Relaxed structures: I-42d SiO2(100) on Pca21 ZrO2(110)

1 cell of SiO2(100) on 1 of ZrO2(110), with [010] along [001]; the film is strained by +4.1% and +0.2% in the plane and +0.4% along its normal. The learned potential PET-MAD placed the film on the substrate, for up to three pairs of terminations. DFT then relaxed up to 6 Å on each side of the interface, with the rest of the substrate held and the rest of the film rigid, and the same atoms of each slab alone.

The interface (72 O, 16 Si and 20 Zr atoms), relaxed in r2SCAN+rVV10:
108
Lattice="5.0854 0 0 0 7.3101 0 0 0 51.2" pbc="T T F"
O 3.441 0.464 6.62
O 1.215 3.359 6.587
O 3.852 3.262 6.794
Zr 0.037 4.946 7.036
Zr 5.019 1.582 7.068
O 0.856 6.869 7.129
O 3.312 5.369 7.949
Zr 2.553 3.383 8.372
Zr 2.57 7.21 8.385
O 1.28 1.692 8.697
O 3.845 1.618 8.817
O 0.772 4.556 8.809
O 3.262 3.972 10.238
O 1.264 6.861 10.19
O 3.811 6.755 10.353
Zr 0.03 1.262 10.504
Zr 5.068 5.088 10.648
O 0.712 3.098 11.104
O 3.252 1.59 11.555
Zr 2.551 6.93 12.067
Zr 2.551 3.395 12.192
O 1.272 5.247 12.319
O 0.709 0.697 12.414
O 3.814 5.114 12.447
O 3.252 0.184 13.897
O 1.272 3.077 13.864
O 3.814 2.944 13.992
Zr 0.008 4.796 14.118
Zr 0.008 1.261 14.243
O 0.709 6.601 14.755
O 3.252 5.098 15.207
Zr 2.551 3.129 15.72
Zr 2.551 6.904 15.845
O 1.272 1.446 15.971
O 3.814 1.312 16.099
O 0.709 4.205 16.066
O 3.252 3.693 17.549
O 1.272 6.585 17.516
O 3.814 6.452 17.644
Zr 0.008 0.994 17.77
Zr 0.008 4.769 17.895
O 0.709 2.799 18.407
O 3.296 1.29 18.871
Zr 2.566 6.649 19.369
Zr 2.51 3.091 19.515
O 1.246 4.995 19.568
O 3.766 4.793 19.695
O 0.875 0.516 19.773
O 3.849 2.641 21.155
O 3.591 6.923 21.172
O 1.287 3.088 21.428
Zr 4.962 4.65 21.359
Zr 0.051 1.033 21.605
O 0.931 6.118 22.185
O 3.499 4.692 22.776
O 1.477 1.079 22.99
Zr 2.669 2.744 23.083
Zr 2.697 6.703 23.13
O 3.93 1.152 23.323
O 1.726 3.303 24.729
O 2.937 6.335 25.02
O 4.871 4.674 25.784
Si 1.138 3.843 26.142
Si 3.581 5.541 26.264
O 2.353 4.655 26.873
O 0.677 2.699 27.189
O 4.148 6.558 27.372
O 2.429 1.067 28.163
Si 1.129 1.939 28.542
Si 3.685 0.167 28.608
O 4.963 1.049 29.057
O 1.545 2.937 29.741
O 3.188 6.537 29.815
O 4.919 4.702 30.591
Si 1.107 3.804 31.03
Si 3.65 5.595 31.03
O 2.379 4.699 31.486
O 0.628 2.873 32.257
O 4.128 6.525 32.258
O 2.379 1.046 33.024
Si 3.65 0.149 33.483
Si 1.107 1.94 33.483
O 4.922 1.044 33.939
O 1.586 2.87 34.712
O 3.171 6.528 34.711
O 4.922 4.701 35.477
Si 1.107 3.804 35.937
Si 3.65 5.595 35.936
O 2.379 4.699 36.393
O 0.628 2.873 37.164
O 4.128 6.525 37.165
O 2.379 1.046 37.931
Si 3.65 0.149 38.39
Si 1.107 1.94 38.39
O 4.922 1.044 38.846
O 1.574 2.868 39.625
O 3.197 6.554 39.654
O 4.893 4.665 40.428
Si 3.622 5.556 40.842
Si 1.084 3.766 40.876
O 2.341 4.703 41.297
O 0.628 2.807 42.077
O 4.125 6.483 42.116
O 2.328 0.983 42.844
Si 3.803 0.489 42.924
Si 1.198 2.136 43.478
O 4.967 1.088 43.77
O 1.756 2.973 44.608

The strained slab of I-42d SiO2(100) alone (32 O and 16 Si atoms), relaxed in r2SCAN+rVV10:
48
Lattice="5.0854 0 0 0 7.3101 0 0 0 33.6" pbc="T T F"
O 2.998 6.666 6.965
O 4.955 4.796 7.736
Si 3.596 5.778 8.035
Si 1.025 4.119 8.519
O 2.514 4.557 8.613
O 0.664 2.847 9.381
O 4.117 6.418 9.475
O 2.399 1.034 10.22
Si 3.662 0.106 10.634
Si 1.126 1.908 10.651
O 4.93 1.03 11.068
O 1.55 2.891 11.858
O 3.184 6.54 11.909
O 4.925 4.698 12.67
Si 1.11 3.801 13.12
Si 3.653 5.592 13.12
O 2.382 4.696 13.576
O 0.631 2.87 14.347
O 4.131 6.522 14.348
O 2.382 1.042 15.114
Si 3.653 0.146 15.573
Si 1.11 1.937 15.573
O 4.925 1.041 16.029
O 1.589 2.867 16.802
O 3.174 6.525 16.8
O 4.925 4.697 17.567
Si 1.11 3.801 18.027
Si 3.653 5.592 18.026
O 2.382 4.696 18.483
O 0.631 2.87 19.254
O 4.131 6.522 19.255
O 2.382 1.042 20.02
Si 3.653 0.146 20.48
Si 1.11 1.937 20.48
O 4.925 1.041 20.936
O 1.576 2.865 21.715
O 3.2 6.551 21.744
O 4.896 4.662 22.518
Si 3.624 5.553 22.932
Si 1.087 3.763 22.965
O 2.343 4.7 23.387
O 0.631 2.804 24.167
O 4.128 6.48 24.206
O 2.33 0.979 24.934
Si 3.806 0.486 25.014
Si 1.2 2.132 25.568
O 4.969 1.085 25.86
O 1.759 2.97 26.698

The interface (72 O, 16 Si and 20 Zr atoms), relaxed in r2SCAN+rVV10:
108
Lattice="5.0854 0 0 0 7.3101 0 0 0 51.84" pbc="T T F"
O 2.822 5.507 6.574
Zr 2.353 3.627 7.341
O 3.853 1.583 7.444
O 1.371 1.667 7.463
Zr 2.623 7.285 7.506
O 0.573 4.38 7.605
O 3.165 4.057 9.045
O 1.244 6.842 8.962
Zr 0.017 1.344 9.08
O 3.82 6.774 9.138
Zr 0.008 5.056 9.4
O 0.665 3.089 9.924
O 3.212 1.618 10.289
Zr 2.52 6.98 10.877
Zr 2.534 3.383 11.006
O 1.275 5.254 11.114
O 0.701 0.701 11.184
O 3.812 5.104 11.229
O 1.272 3.077 12.646
O 3.252 0.184 12.678
O 3.814 2.944 12.774
Zr 0.008 4.796 12.9
Zr 0.008 1.261 13.025
O 0.709 6.601 13.537
O 3.252 5.098 13.989
Zr 2.551 3.129 14.501
Zr 2.551 6.904 14.626
O 1.272 1.446 14.753
O 0.709 4.205 14.848
O 3.814 1.312 14.88
O 3.252 3.693 16.331
O 1.272 6.585 16.298
O 3.814 6.452 16.426
Zr 0.008 0.994 16.552
Zr 0.008 4.769 16.677
O 0.709 2.799 17.189
O 3.252 1.297 17.641
Zr 2.551 6.637 18.153
Zr 2.551 3.102 18.278
O 1.272 4.954 18.405
O 0.709 0.403 18.5
O 3.814 4.821 18.532
O 1.284 2.817 19.963
O 3.254 7.105 19.954
O 3.823 2.691 20.116
Zr 0.042 4.5 20.185
Zr 5.041 0.937 20.309
O 0.723 6.338 20.767
O 3.573 4.816 21.598
Zr 2.617 2.808 21.859
Zr 2.381 6.496 22.039
O 3.622 0.862 22.056
O 1.1 1.324 22.11
O 1.1 4.192 22.204
O 3.869 2.917 23.475
O 1.023 6.509 23.584
Zr 4.784 0.734 23.744
Zr 4.881 4.73 23.711
O 3.607 6.317 23.811
O 0.681 4.24 25.394
O 4.531 1.15 25.629
O 2.555 2.747 26.424
Si 1.243 3.635 26.79
Si 3.88 1.924 26.884
O 5.084 2.843 27.49
O 1.747 4.741 27.855
O 3.362 0.886 27.999
O 0.02 6.415 28.811
Si 1.306 5.526 29.197
Si 3.835 7.3 29.247
O 2.57 6.401 29.703
O 0.873 4.538 30.397
O 4.315 0.939 30.454
O 2.587 2.767 31.24
Si 3.856 1.872 31.679
Si 1.314 3.663 31.678
O 0.043 2.766 32.135
O 3.378 0.941 32.906
O 1.792 4.592 32.907
O 0.043 6.423 33.673
Si 3.856 0.008 34.132
Si 1.313 5.527 34.132
O 2.586 6.421 34.588
O 4.335 0.937 35.36
O 0.835 4.596 35.359
O 2.586 2.768 36.126
Si 3.856 1.872 36.585
Si 1.314 3.663 36.585
O 0.043 2.766 37.041
O 3.378 0.941 37.812
O 1.792 4.592 37.813
O 0.043 6.423 38.579
Si 3.856 0.008 39.038
Si 1.313 5.527 39.039
O 2.586 6.421 39.495
O 4.323 0.935 40.273
O 0.861 4.621 40.303
O 2.557 2.732 41.077
Si 3.834 1.833 41.524
Si 1.285 3.623 41.491
O 0.004 2.77 41.945
O 3.377 0.874 42.726
O 1.788 4.55 42.765
O 5.077 6.36 43.492
Si 1.467 5.867 43.573
Si 3.947 0.203 44.127
O 2.63 6.465 44.418
O 4.505 1.04 45.257
